Relaxed point defects in Mo2P2O11 (Pnma)

Each is one defect in a periodic cell, named by the atoms that it adds and removes. Nearby atoms may have rearranged, and its site needn't be the most stable one. Unless it was free, the lattice is the bulk crystal's, which may come from another functional.

Mo in place of one O atom (Mo17O87P16, charge +7, atomic moments summing to 0.9 μB), loosely relaxed in r2SCAN:
120
Lattice="0 6.315 -10.6208 0 -6.315 -10.6208 -12.6814 0 0" pbc="T T T"
O -0.402 -0.211 -18.703
O -6.802 -0.307 -18.378
Mo -6.303 1.58 -18.309
P -0.266 -1.545 -17.79
O -8.254 1.58 -17.259
O -11.518 -1.271 -17.233
O -1.482 1.58 -17.075
O -4.126 -1.595 -17.008
O -5.434 1.58 -16.903
O -1.308 -1.445 -16.735
O -9.809 -2.793 -16.312
P -10.588 -1.548 -15.96
O -9.679 -0.325 -15.96
Mo -9.237 1.579 -15.834
Mo -3.201 -1.637 -15.641
P -2.139 1.576 -15.62
O -2.921 0.331 -15.441
O -2.913 2.825 -15.432
O -7.079 -1.403 -15.094
O -11.162 1.579 -14.93
O -11.463 -1.68 -14.757
O -0.925 1.567 -14.685
O -8.171 1.579 -14.582
O -4.362 -1.664 -14.383
O -1.353 -1.666 -13.882
P -12.242 1.577 -13.91
O -6.123 -3.476 -13.656
Mo -6.435 -1.485 -13.567
O -5.83 0.357 -13.479
O -5.836 2.799 -13.475
Mo -12.598 -1.503 -12.964
O -12.289 0.377 -12.981
O -12.298 2.781 -12.988
Mo -12.602 4.662 -12.966
P -6.205 -4.736 -12.88
O -11.94 -3.615 -12.897
P -5.882 1.577 -12.573
O -7.818 -1.534 -12.526
O -7.819 4.698 -12.526
O -10.549 -1.497 -12.199
O -10.554 4.656 -12.2
O -7.605 -4.738 -12.109
O -7.373 1.569 -12.018
O -5.15 -4.735 -11.746
O -2.346 -4.737 -11.736
O -5.232 -1.556 -11.725
O -5.232 4.715 -11.725
O -2.115 1.579 -11.625
Mo -11.214 -4.736 -11.366
O -0.426 -1.798 -11.398
O -4.916 1.579 -11.442
O -0.433 4.955 -11.401
O -9.561 -5.866 -11.062
O -9.56 -3.608 -11.063
O -9.189 2.748 -10.859
P -8.455 -4.737 -10.829
Mo -9.474 -1.422 -10.839
O -9.193 0.411 -10.843
Mo -9.475 4.58 -10.842
Mo -3.627 -4.736 -10.682
P -8.215 1.579 -10.714
P -4.412 -1.521 -10.5
P -4.413 4.679 -10.5
O -3.618 -2.867 -10.421
O -3.621 6.026 -10.418
O -3.436 -0.386 -10.293
Mo -3.121 1.579 -10.309
O -3.436 3.545 -10.293
O -12.195 -4.736 -10.001
O -7.747 -1.665 -9.752
O -12.066 1.578 -9.769
O -7.75 4.821 -9.75
O -7.756 -4.736 -9.563
O -10.515 -1.62 -9.559
O -10.515 4.77 -9.56
O -7.387 1.585 -9.514
O -5.286 -1.575 -9.205
O -5.288 4.73 -9.205
O -2.269 -4.734 -9.07
O -1.999 1.579 -8.98
O -5.047 -4.735 -8.91
P -6.742 -1.587 -8.613
O -4.837 1.58 -8.641
P -6.744 4.745 -8.612
Mo -0.85 -4.736 -8.175
Mo -12.614 1.578 -8.205
O -0.399 -2.947 -8.081
O -0.278 -0.423 -8.077
O -0.274 3.579 -8.075
O -6.803 -2.848 -7.756
O -6.806 -0.35 -7.751
Mo -6.251 1.58 -7.661
O -6.807 3.51 -7.746
O -11.163 1.576 -7.283
P -0.264 -1.612 -7.169
O -8.309 1.579 -6.897
O -11.514 -1.879 -6.615
O -4.122 -1.569 -6.383
O -0.989 1.579 -6.269
O -1.304 -1.714 -6.112
O -5.644 1.579 -6.113
O -9.805 -0.363 -5.685
Mo -9.462 1.58 -5.646
O -9.68 -2.831 -5.337
P -10.587 -1.607 -5.338
P -1.904 1.579 -5.12
Mo -3.198 -1.523 -5.016
O -2.768 0.355 -4.944
O -2.768 2.802 -4.943
O -7.076 -1.754 -4.473
O -11.332 1.579 -4.529
O -8.561 1.583 -4.25
O -11.467 -1.476 -4.138
O -4.361 -1.496 -3.76
O -1.029 1.579 -3.719
P -12.221 1.579 -3.38
O -1.357 -1.487 -3.264
O -6.12 0.319 -3.036
Mo -6.434 -1.672 -2.945
O -11.941 0.458 -2.276

Mo in place of one P atom (Mo17O88P15, charge +1), loosely relaxed in r2SCAN:
120
Lattice="0 6.315 -10.6208 0 -6.315 -10.6208 -12.6814 0 0" pbc="T T T"
O -0.438 -0.347 -18.79
O -6.731 -0.347 -18.405
Mo -6.268 1.579 -18.363
P -0.414 -1.586 -17.911
O -11.305 1.578 -17.785
O -8.381 1.578 -17.659
O -11.661 -1.628 -17.286
O -4.312 -1.713 -17.053
O -1.236 1.577 -17.045
O -1.438 -1.567 -16.812
O -5.756 1.578 -16.776
O -9.835 -0.33 -16.313
Mo -9.446 1.578 -16.313
O -9.834 -2.788 -16.178
P -10.71 -1.552 -16.028
P -2.194 1.579 -15.924
Mo -3.256 -1.615 -15.782
O -3.057 0.344 -15.795
O -3.061 2.812 -15.802
O -6.946 -1.579 -15.118
O -8.409 1.577 -15.014
O -11.192 1.578 -14.9
O -11.501 -1.439 -14.779
O -1.355 1.584 -14.559
O -4.28 -1.58 -14.397
O -1.379 -1.624 -13.87
Mo -12.424 1.58 -13.71
Mo -6.349 -1.581 -13.561
O -5.875 -3.503 -13.522
O -5.88 0.344 -13.52
O -5.88 2.813 -13.52
O -12.091 -3.548 -13.125
Mo -0.005 -1.751 -12.85
Mo -0.004 4.907 -12.847
O -12.261 0.193 -12.662
O -12.256 2.964 -12.659
P -5.947 -4.736 -12.638
O -7.768 -1.585 -12.586
P -5.943 1.579 -12.639
O -7.768 4.743 -12.586
O -7.427 -4.736 -12.09
O -10.629 -1.641 -12.092
O -7.405 1.578 -12.057
O -10.629 4.801 -12.091
O -2.176 -4.737 -11.774
O -5.179 -1.585 -11.716
O -2.08 1.578 -11.734
O -5.179 4.742 -11.716
O -4.977 -4.736 -11.498
O -4.942 1.579 -11.522
O -0.651 -1.903 -11.321
O -0.651 5.059 -11.319
O -9.207 0.353 -10.957
O -9.207 2.805 -10.958
O -9.163 -5.959 -10.876
O -9.165 -3.514 -10.878
P -8.27 -4.736 -10.762
Mo -9.468 -1.585 -10.804
P -8.321 1.579 -10.775
Mo -9.468 4.742 -10.803
P -4.325 -1.574 -10.513
P -4.324 4.731 -10.513
Mo -3.148 -4.737 -10.427
O -3.422 -0.355 -10.379
Mo -3.141 1.578 -10.441
O -3.421 3.511 -10.38
O -3.453 -2.808 -10.331
O -3.453 5.965 -10.331
O -7.637 -1.566 -9.796
O -12.132 1.577 -9.83
O -7.636 4.721 -9.796
O -11.984 -4.737 -9.744
O -7.363 -4.735 -9.595
O -7.5 1.579 -9.549
O -10.424 -1.567 -9.446
O -10.423 4.724 -9.445
O -5.202 -1.527 -9.204
O -5.201 4.682 -9.204
O -1.996 -4.737 -9.132
O -2.088 1.577 -9.077
O -4.808 -4.736 -8.656
O -4.91 1.578 -8.696
P -6.673 -1.565 -8.648
P -6.672 4.722 -8.648
Mo -0.015 1.578 -8.259
Mo -12.676 -4.737 -8.229
O -0.438 -2.812 -8.168
O -0.486 -0.348 -8.183
O -0.487 3.503 -8.184
O -6.731 -2.811 -7.783
O -6.788 -0.344 -7.755
O -6.787 3.501 -7.754
Mo -6.322 1.578 -7.712
P -0.414 -1.573 -7.289
O -11.254 1.578 -7.327
O -8.405 1.578 -6.869
O -11.661 -1.532 -6.663
O -4.314 -1.441 -6.433
O -1.148 1.578 -6.377
O -1.438 -1.592 -6.191
O -5.719 1.577 -6.157
O -9.835 -2.829 -5.691
O -9.833 -0.372 -5.559
Mo -9.514 1.578 -5.553
P -10.709 -1.606 -5.406
Mo -3.257 -1.544 -5.162
P -1.995 1.579 -5.169
O -2.874 0.357 -4.985
O -2.877 2.798 -4.988
O -11.396 1.576 -4.617
O -6.946 -1.579 -4.497
O -11.499 -1.719 -4.157
O -8.537 1.578 -4.213
O -1.092 1.581 -3.861
O -4.28 -1.579 -3.777
P -12.274 1.579 -3.421
O -1.378 -1.538 -3.247
Mo -6.349 -1.577 -2.94
O -5.875 0.345 -2.901
O -12.094 0.39 -2.503

One interstitial O atom (Mo16O89P16, charge -2), loosely relaxed in r2SCAN:
121
Lattice="0 6.315 -10.6269 0 -6.315 -10.6269 -12.6788 0 0" pbc="T T T"
O -0.479 -0.327 -18.788
O -6.803 -0.344 -18.395
Mo -6.343 1.584 -18.333
P -0.405 -1.582 -17.941
O -11.282 1.596 -17.793
O -8.385 1.615 -17.561
O -11.622 -1.599 -17.359
O -1.296 1.576 -17.052
O -4.167 -1.572 -16.974
O -1.383 -1.577 -16.79
O -5.733 1.581 -16.78
O -9.792 -2.809 -16.291
O -9.796 -0.351 -16.323
Mo -9.451 1.609 -16.176
P -10.662 -1.579 -16.11
P -2.021 1.588 -15.768
Mo -3.146 -1.58 -15.662
O -2.87 0.347 -15.524
O -2.923 2.781 -15.525
O -6.86 -1.572 -15.194
O -11.229 1.536 -15.032
O -11.471 -1.564 -14.862
O -8.387 1.433 -14.906
O -1.015 1.599 -14.558
O -4.246 -1.584 -14.32
O -1.396 -1.588 -13.998
P -12.247 1.575 -13.946
Mo -6.339 -1.578 -13.608
O -5.901 2.796 -13.574
O -5.868 -3.504 -13.543
O -5.85 0.343 -13.532
O -12.205 -3.5 -13.064
O -12.231 0.344 -13.051
O -12.185 2.795 -13.051
Mo -12.616 4.736 -13.081
Mo -12.649 -1.581 -13.024
P -5.962 -4.741 -12.669
O -7.799 -1.572 -12.693
P -5.961 1.585 -12.667
O -7.726 4.743 -12.64
O -10.603 -1.573 -12.198
O -10.575 4.741 -12.161
O -7.436 -4.732 -12.115
O -7.433 1.555 -12.111
O -2.155 -4.781 -11.798
O -2.148 1.64 -11.796
O -5.335 -1.592 -11.711
O -5.227 4.726 -11.673
O -5.009 -4.782 -11.522
O -0.571 -1.589 -11.467
O -5.007 1.645 -11.522
O -0.526 4.733 -11.511
O -9.191 -5.955 -10.951
O -9.197 -3.508 -10.967
O -9.204 0.357 -10.955
O -9.184 2.804 -10.967
Mo -9.494 -1.576 -10.876
Mo -9.465 4.738 -10.858
P -8.31 -4.73 -10.803
P -8.31 1.575 -10.802
O -3.512 -2.821 -10.552
P -4.374 -1.577 -10.581
O -3.513 -0.333 -10.581
Mo -3.161 -4.732 -10.475
Mo -3.159 1.577 -10.478
P -4.341 4.734 -10.493
O -3.457 5.96 -10.351
O -3.453 3.514 -10.331
O -7.655 -1.575 -9.818
O -7.629 4.737 -9.812
O -12.05 -4.705 -9.721
O -12.052 1.549 -9.729
O -7.457 -4.719 -9.6
O -10.484 -1.582 -9.551
O -7.462 1.574 -9.596
O -10.44 4.731 -9.512
O -5.205 -1.561 -9.242
O -5.205 4.744 -9.165
O -2.084 -4.693 -9.142
O -2.083 1.52 -9.143
O -4.928 -4.743 -8.69
P -6.675 -1.572 -8.683
O -4.93 1.582 -8.688
P -6.69 4.74 -8.646
O -2.614 -1.557 -8.43
Mo -0.005 -4.653 -8.175
Mo -12.675 1.497 -8.178
O -0.495 3.48 -8.164
O -0.471 -2.817 -8.124
O -0.451 -0.343 -8.115
O -6.755 -2.799 -7.795
O -6.768 -0.35 -7.79
O -6.796 3.509 -7.766
P -1.34 -1.575 -7.726
Mo -6.345 1.58 -7.703
O -11.272 1.573 -7.172
O -8.384 1.553 -6.927
O -11.42 -1.596 -6.678
O -1.277 1.572 -6.416
O -4.306 -1.582 -6.247
O -1.531 -1.581 -6.18
O -5.732 1.581 -6.15
P -10.641 -1.584 -5.452
Mo -9.454 1.541 -5.546
O -9.658 -2.825 -5.414
O -9.662 -0.342 -5.434
P -2.019 1.566 -5.142
Mo -3.177 -1.581 -5.036
O -2.92 0.372 -4.901
O -2.875 2.806 -4.918
O -6.866 -1.574 -4.549
O -11.247 1.598 -4.422
O -8.398 1.701 -4.267
O -11.374 -1.576 -4.125
O -1.028 1.57 -3.917
O -4.237 -1.582 -3.614
O -1.371 -1.58 -3.403
P -12.251 1.579 -3.323
Mo -6.29 -1.578 -2.984
O -5.881 0.359 -2.942
O -12.193 0.364 -2.421

One interstitial O atom (Mo16O89P16, charge -1, atomic moments summing to 0.9 μB), loosely relaxed in r2SCAN:
121
Lattice="0 6.315 -10.6269 0 -6.315 -10.6269 -12.6788 0 0" pbc="T T T"
O -0.48 -0.336 -18.797
O -6.79 -0.344 -18.382
Mo -6.331 1.584 -18.338
P -0.393 -1.581 -17.933
O -11.279 1.567 -17.84
O -8.392 1.586 -17.584
O -11.605 -1.592 -17.367
O -1.253 1.62 -17.073
O -4.158 -1.569 -17.002
O -1.36 -1.577 -16.782
O -5.744 1.592 -16.777
O -9.788 -2.809 -16.278
O -9.792 -0.349 -16.296
Mo -9.468 1.607 -16.22
P -10.661 -1.58 -16.102
P -1.998 1.596 -15.798
Mo -3.147 -1.578 -15.684
O -2.859 0.358 -15.584
O -2.894 2.802 -15.558
O -6.885 -1.577 -15.177
O -11.237 1.579 -15.052
O -11.483 -1.572 -14.866
O -8.419 1.54 -14.928
O -1.018 1.587 -14.568
O -4.251 -1.582 -14.35
O -1.399 -1.584 -13.998
P -12.248 1.58 -13.957
Mo -6.343 -1.579 -13.6
O -5.882 -3.508 -13.533
O -5.87 0.347 -13.531
O -5.882 2.808 -13.534
O -12.198 -3.498 -13.075
O -12.21 0.343 -13.072
O -12.201 2.795 -13.052
Mo -12.607 4.736 -13.063
Mo -12.654 -1.579 -13.024
P -5.969 -4.74 -12.651
O -7.792 -1.574 -12.668
P -5.968 1.579 -12.65
O -7.777 4.74 -12.624
O -10.609 -1.575 -12.174
O -7.445 -4.747 -12.104
O -7.444 1.571 -12.102
O -10.654 4.741 -12.033
O -2.18 -4.775 -11.805
O -2.178 1.626 -11.804
O -5.284 -1.585 -11.721
O -5.249 4.732 -11.66
O -5.014 -4.755 -11.502
O -0.577 -1.58 -11.467
O -5.013 1.602 -11.5
O -0.634 4.735 -11.547
O -9.197 -5.961 -10.915
O -9.199 -3.512 -10.948
Mo -9.493 -1.578 -10.857
O -9.204 0.357 -10.938
O -9.193 2.807 -10.928
P -8.312 -4.735 -10.786
P -8.313 1.578 -10.786
Mo -9.492 4.737 -10.777
P -4.364 -1.579 -10.563
Mo -3.165 -4.737 -10.468
O -3.486 -2.813 -10.488
O -3.482 -0.346 -10.504
Mo -3.164 1.579 -10.468
P -4.351 4.736 -10.488
O -3.463 5.959 -10.357
O -3.465 3.511 -10.346
O -12.031 -4.769 -9.77
O -7.651 -1.578 -9.821
O -12.038 1.613 -9.774
O -7.627 4.736 -9.795
O -7.445 -4.725 -9.593
O -7.448 1.577 -9.592
O -10.469 -1.583 -9.519
O -10.41 4.731 -9.395
O -5.209 -1.568 -9.233
O -5.201 4.742 -9.157
O -2.061 -4.711 -9.149
O -2.063 1.544 -9.146
O -4.905 -4.741 -8.68
P -6.683 -1.575 -8.677
O -4.907 1.579 -8.679
P -6.684 4.738 -8.631
O -0.411 -2.811 -8.255
O -2.588 -1.567 -8.319
Mo -12.67 -4.7 -8.23
O -0.397 -0.347 -8.247
Mo -12.671 1.544 -8.232
O -0.493 3.491 -8.172
O -6.764 -2.803 -7.791
P -1.195 -1.577 -7.767
O -6.775 -0.35 -7.789
O -6.784 3.506 -7.754
Mo -6.334 1.576 -7.709
O -11.276 1.602 -7.22
O -8.393 1.577 -6.952
O -11.751 -1.604 -6.416
O -1.244 1.53 -6.439
O -1.499 -1.579 -6.262
O -4.343 -1.577 -6.187
O -5.744 1.567 -6.148
O -9.726 -2.806 -5.612
O -9.741 -0.354 -5.635
Mo -9.475 1.546 -5.594
P -10.671 -1.584 -5.398
P -2 1.563 -5.172
Mo -3.199 -1.579 -4.988
O -2.869 2.798 -4.978
O -2.891 0.354 -4.926
O -6.867 -1.579 -4.512
O -11.252 1.571 -4.436
O -8.434 1.596 -4.296
O -11.162 -1.573 -3.975
O -1.03 1.593 -3.933
O -4.205 -1.581 -3.571
O -1.277 -1.582 -3.517
P -12.255 1.581 -3.333
Mo -6.331 -1.579 -2.932
O -5.873 0.347 -2.908
O -12.216 0.366 -2.427

One interstitial Mo atom (Mo17O88P16, charge +6), loosely relaxed in r2SCAN:
121
Lattice="0 6.315 -10.6269 0 -6.315 -10.6269 -12.6788 0 0" pbc="T T T"
O -10.088 -0.426 -19.247
Mo -10.164 1.208 -18.982
O -0.467 -0.354 -18.723
O -7.092 -0.24 -18.564
Mo -6.473 1.62 -18.366
P -0.335 -1.636 -17.827
O -11.39 1.452 -17.626
O -8.823 1.569 -17.623
O -11.531 -1.534 -17.315
O -1.548 1.513 -17.208
O -4.024 -1.313 -16.901
O -5.72 1.593 -16.893
O -1.291 -1.59 -16.696
O -9.788 -2.798 -16.142
P -10.693 -1.606 -15.967
O -9.795 -0.338 -16.018
Mo -9.488 1.538 -15.805
P -1.872 1.552 -15.715
Mo -3.114 -1.592 -15.545
O -2.638 2.828 -15.382
O -6.909 -1.497 -15.175
O -2.598 0.341 -15.218
O -0.446 1.679 -15.084
O -8.085 1.525 -14.958
O -11.608 -1.557 -14.814
O -10.806 1.527 -14.379
O -4.315 -1.676 -14.309
O -1.515 -1.795 -13.907
P -12.225 1.574 -13.787
Mo -6.382 -1.517 -13.602
O -6.296 -3.532 -13.463
O -5.809 0.362 -13.491
O -5.911 2.81 -13.484
O -12.16 -3.53 -13.041
Mo -0.085 -1.661 -12.951
O -12.582 0.335 -13.031
O -12.429 2.818 -12.968
Mo -0.053 4.784 -12.952
O -7.933 4.483 -12.811
O -7.842 -1.334 -12.688
P -6.037 -4.749 -12.643
P -5.987 1.554 -12.575
O -10.705 -1.415 -12.262
O -10.595 4.648 -12.18
O -7.498 1.534 -12.116
O -4.648 -4.74 -12.017
O -1.992 -4.747 -11.895
O -9.06 -3.469 -11.755
O -5.24 -1.685 -11.721
O -2.311 1.641 -11.707
O -5.253 4.764 -11.728
Mo -9.032 4.636 -11.507
O -0.64 -1.72 -11.384
O -5.078 1.622 -11.407
O -0.607 4.847 -11.387
O -6.963 -4.792 -11.349
P -8.512 -4.685 -11.076
Mo -9.442 -1.561 -11.11
O -9.227 2.82 -10.96
O -9.305 0.369 -10.878
Mo -3.192 -4.736 -10.779
P -8.359 1.549 -10.779
O -3.457 -2.888 -10.471
P -4.386 -1.616 -10.517
P -4.411 4.767 -10.5
O -3.497 6.036 -10.475
O -3.529 -0.391 -10.32
Mo -3.23 1.584 -10.329
O -3.556 3.562 -10.224
O -7.62 -1.568 -9.975
O -7.746 4.798 -9.966
O -12.059 1.568 -9.804
O -10.257 -2.071 -9.743
O -7.498 1.597 -9.592
O -8.642 -4.539 -9.544
O -11.74 -4.713 -9.424
O -1.9 -4.766 -9.282
O -5.237 -1.78 -9.199
O -5.338 4.985 -9.245
O -2.05 1.548 -9.077
O -5.211 -4.715 -8.88
P -6.753 -1.589 -8.757
O -4.926 1.606 -8.677
P -6.823 4.804 -8.746
Mo -0.489 -4.786 -8.233
Mo -12.632 1.573 -8.246
O -0.391 3.513 -8.15
O -0.484 -2.879 -8.069
O -0.307 -0.41 -8.148
O -7.019 -2.839 -7.886
O -6.776 -0.362 -7.868
O -6.869 3.569 -7.895
Mo -6.374 1.595 -7.749
O -11.213 1.585 -7.285
P -0.246 -1.599 -7.247
O -8.424 1.574 -6.88
O -11.474 -1.794 -6.7
O -3.928 -1.752 -6.355
O -1.125 1.552 -6.401
O -5.808 1.626 -6.186
O -1.205 -1.577 -6.072
O -9.786 -0.414 -5.571
Mo -9.495 1.558 -5.529
O -9.755 -2.884 -5.333
P -10.651 -1.621 -5.341
P -1.948 1.61 -5.183
Mo -2.914 -1.568 -5.069
O -2.804 0.315 -5.045
O -2.906 2.774 -5.045
O -6.729 -1.644 -4.62
O -11.315 1.55 -4.475
O -11.573 -1.625 -4.185
O -8.483 1.521 -4.221
O -1.073 1.607 -3.878
O -4.235 -1.509 -3.695
O -1.489 -1.467 -3.285
P -12.266 1.575 -3.329
Mo -5.97 -1.632 -3.154
O -6.248 0.286 -2.807
O -12.196 0.34 -2.433
O -9.137 0.319 -0.871

One interstitial Mo atom (Mo17O88P16, charge +5, atomic moments summing to 0.9 μB), loosely relaxed in r2SCAN:
121
Lattice="0 6.315 -10.6269 0 -6.315 -10.6269 -12.6788 0 0" pbc="T T T"
O -10.093 -0.472 -19.347
Mo -10.131 1.152 -19.054
O -0.517 -0.374 -18.738
O -7.108 -0.274 -18.544
Mo -6.558 1.624 -18.387
P -0.374 -1.621 -17.83
O -11.478 1.542 -17.694
O -8.803 1.561 -17.616
O -11.568 -1.518 -17.315
O -1.55 1.508 -17.181
O -4.058 -1.332 -16.884
O -5.793 1.594 -16.917
O -1.319 -1.593 -16.685
O -9.813 -2.784 -16.161
O -9.824 -0.321 -16.054
P -10.714 -1.585 -15.98
Mo -9.487 1.56 -15.848
P -1.887 1.543 -15.707
Mo -3.123 -1.585 -15.539
O -2.631 2.835 -15.363
O -6.899 -1.517 -15.172
O -2.648 0.349 -15.207
O -8.099 1.538 -14.976
O -0.475 1.639 -15.041
O -11.61 -1.546 -14.81
O -10.814 1.546 -14.404
O -4.308 -1.676 -14.287
O -1.505 -1.766 -13.889
P -12.212 1.573 -13.78
Mo -6.376 -1.532 -13.596
O -6.258 -3.538 -13.466
O -5.822 0.358 -13.499
O -5.921 2.806 -13.476
O -12.166 -3.527 -13.047
O -12.527 0.34 -12.99
O -12.425 2.823 -12.967
Mo -0.047 4.786 -12.951
Mo -0.068 -1.65 -12.942
O -7.93 4.501 -12.808
P -5.95 -4.758 -12.659
O -7.839 -1.352 -12.685
P -6 1.546 -12.578
O -10.678 -1.461 -12.244
O -10.588 4.666 -12.175
O -7.509 1.517 -12.115
O -4.571 -4.744 -12.042
O -1.918 -4.754 -11.853
O -8.988 -3.486 -11.692
O -5.249 -1.67 -11.714
O -2.329 1.637 -11.721
O -5.258 4.771 -11.729
Mo -9.024 4.644 -11.501
O -6.889 -4.842 -11.383
O -0.614 -1.714 -11.371
O -5.092 1.608 -11.409
O -0.6 4.848 -11.386
Mo -9.417 -1.587 -11.086
P -8.414 -4.707 -11.038
O -9.233 2.815 -10.97
O -9.312 0.356 -10.871
P -8.371 1.542 -10.779
Mo -3.109 -4.735 -10.726
O -3.443 -2.872 -10.476
P -4.382 -1.625 -10.517
P -4.407 4.78 -10.504
O -3.482 6.027 -10.467
O -3.54 -0.385 -10.314
Mo -3.241 1.582 -10.337
O -3.57 3.557 -10.237
O -7.605 -1.547 -9.969
O -7.729 4.769 -9.969
O -12.065 1.589 -9.795
O -10.23 -2.105 -9.718
O -7.508 1.599 -9.592
O -11.834 -4.766 -9.485
O -8.447 -4.606 -9.504
O -1.959 -4.746 -9.236
O -5.233 -1.79 -9.194
O -5.333 4.99 -9.243
O -2.056 1.553 -9.088
O -5.303 -4.71 -8.907
P -6.743 -1.582 -8.747
O -4.918 1.614 -8.682
P -6.815 4.797 -8.743
Mo -0.415 -4.782 -8.215
O -0.322 -0.387 -8.152
Mo -12.642 1.583 -8.238
O -0.533 -2.846 -8.098
O -0.424 3.502 -8.128
O -7.036 -2.801 -7.859
O -6.756 -0.345 -7.869
O -6.855 3.556 -7.896
Mo -6.366 1.6 -7.751
P -0.269 -1.595 -7.271
O -11.222 1.597 -7.276
O -8.422 1.584 -6.874
O -11.497 -1.775 -6.713
O -1.145 1.546 -6.39
O -3.937 -1.76 -6.348
O -5.798 1.631 -6.187
O -1.22 -1.55 -6.08
O -9.806 -0.394 -5.585
Mo -9.511 1.576 -5.536
O -9.763 -2.859 -5.361
P -10.667 -1.608 -5.36
P -1.967 1.606 -5.171
Mo -2.907 -1.575 -5.074
O -2.832 0.318 -5.033
O -2.915 2.777 -5.025
O -6.719 -1.651 -4.621
O -11.336 1.558 -4.485
O -11.582 -1.615 -4.197
O -8.515 1.542 -4.215
O -1.087 1.594 -3.868
O -4.223 -1.534 -3.688
O -1.484 -1.458 -3.283
P -12.276 1.577 -3.33
Mo -5.958 -1.632 -3.154
O -6.182 0.291 -2.851
O -12.192 0.344 -2.434
O -9.097 0.32 -0.841

O in place of one Mo atom (Mo15O89P16, charge -4, atomic moments summing to 1.8 μB), loosely relaxed in r2SCAN:
120
Lattice="0 6.315 -10.6269 0 -6.315 -10.6269 -12.6788 0 0" pbc="T T T"
O -0.913 -0.457 -18.936
O -6.852 -0.349 -18.398
Mo -6.403 1.596 -18.39
P -0.565 -1.457 -17.95
O -10.559 1.555 -17.823
O -11.713 -1.282 -17.423
O -5.311 1.581 -17.133
O -4.194 -1.55 -17.02
O -8.024 1.587 -17.041
O -1.158 1.593 -16.865
O -1.395 -1.588 -16.668
O -9.999 -2.821 -16.42
P -10.803 -1.53 -16.167
Mo -9.549 1.576 -16.171
O -9.778 -0.415 -16.141
Mo -3.184 -1.554 -15.707
P -2.03 1.572 -15.709
O -2.967 0.381 -15.47
O -2.938 2.816 -15.5
O -6.925 -1.613 -15.173
O -11.528 1.583 -15.24
O -11.645 -1.637 -14.947
O -8.982 1.612 -14.571
O -4.379 -1.634 -14.325
O -1.2 1.586 -14.328
P -12.343 1.581 -14.001
O -1.458 -1.562 -13.853
Mo -6.233 -1.572 -13.661
O -5.878 0.403 -13.577
O -5.846 2.821 -13.559
O -6.193 -3.557 -13.372
O -12.237 -3.516 -13.062
O -12.155 0.354 -13.112
O -12.162 2.815 -13.114
Mo -12.627 -1.563 -13.02
Mo -12.656 4.72 -13.038
P -5.904 1.59 -12.666
P -5.799 -4.766 -12.573
O -7.707 -1.399 -12.568
O -7.756 4.615 -12.639
O -10.5 -1.604 -12.451
O -10.558 4.75 -12.337
O -4.427 -4.739 -11.989
O -7.327 1.652 -12.01
O -5.179 -1.535 -11.68
O -5.235 4.688 -11.679
O -4.868 1.585 -11.585
O -2.015 1.611 -11.56
O -6.789 -4.93 -11.355
O -8.866 -3.557 -11.424
O -0.393 -1.522 -11.41
O -0.474 4.682 -11.442
Mo -9.258 -1.607 -11.245
O -9.222 0.383 -11.065
O -1.587 -4.764 -11.033
O -9.222 2.821 -11.013
Mo -9.428 4.764 -11.034
P -8.352 1.587 -10.822
P -8.242 -4.758 -10.749
P -4.295 -1.587 -10.502
P -4.346 4.744 -10.498
O -3.394 -2.786 -10.423
O -3.443 5.937 -10.419
Mo -3.072 -4.739 -10.268
O -3.433 -0.337 -10.323
Mo -3.149 1.582 -10.346
O -3.485 3.501 -10.296
O -7.51 -1.568 -9.904
O -10.125 -1.804 -9.816
O -12.272 1.595 -9.751
O -7.641 4.745 -9.846
O -10.407 4.878 -9.693
O -7.621 1.586 -9.532
O -11.296 -4.695 -9.335
O -8.081 -4.709 -9.276
O -5.225 4.788 -9.175
O -5.358 -4.727 -9.127
O -5.136 -1.616 -9.149
O -2.177 1.571 -8.917
P -6.653 -1.583 -8.7
O -5.009 1.59 -8.746
P -6.719 4.756 -8.671
O -2.764 -4.754 -8.63
O -1.026 -2.631 -8.35
O -11.705 -4.676 -8.144
Mo -0.061 1.6 -8.139
O -0.496 3.443 -7.974
O -0.38 -0.266 -7.934
O -6.811 -2.783 -7.78
O -6.778 -0.348 -7.81
O -6.821 3.516 -7.796
Mo -6.409 1.58 -7.736
P -0.599 -1.687 -7.34
O -11.213 1.66 -7.3
O -8.429 1.564 -6.876
O -11.794 -2.017 -6.778
O -4.244 -1.618 -6.348
O -5.77 1.59 -6.191
O -1.186 1.576 -6.244
O -1.451 -1.528 -6.069
O -10.121 -0.346 -5.933
Mo -9.717 1.558 -5.705
O -9.783 -2.739 -5.552
P -10.843 -1.661 -5.577
Mo -3.196 -1.608 -5.056
P -2.086 1.577 -5.074
O -2.975 0.352 -4.943
O -2.98 2.783 -4.916
O -6.912 -1.574 -4.544
O -11.526 1.58 -4.54
O -11.625 -1.524 -4.318
O -8.862 1.47 -4.268
O -4.304 -1.529 -3.681
O -1.224 1.559 -3.737
O -1.465 -1.589 -3.276
P -12.381 1.574 -3.32
Mo -6.318 -1.589 -2.983
O -6.055 0.339 -2.845
O -12.223 0.344 -2.44
O -9.017 0.338 -0.636
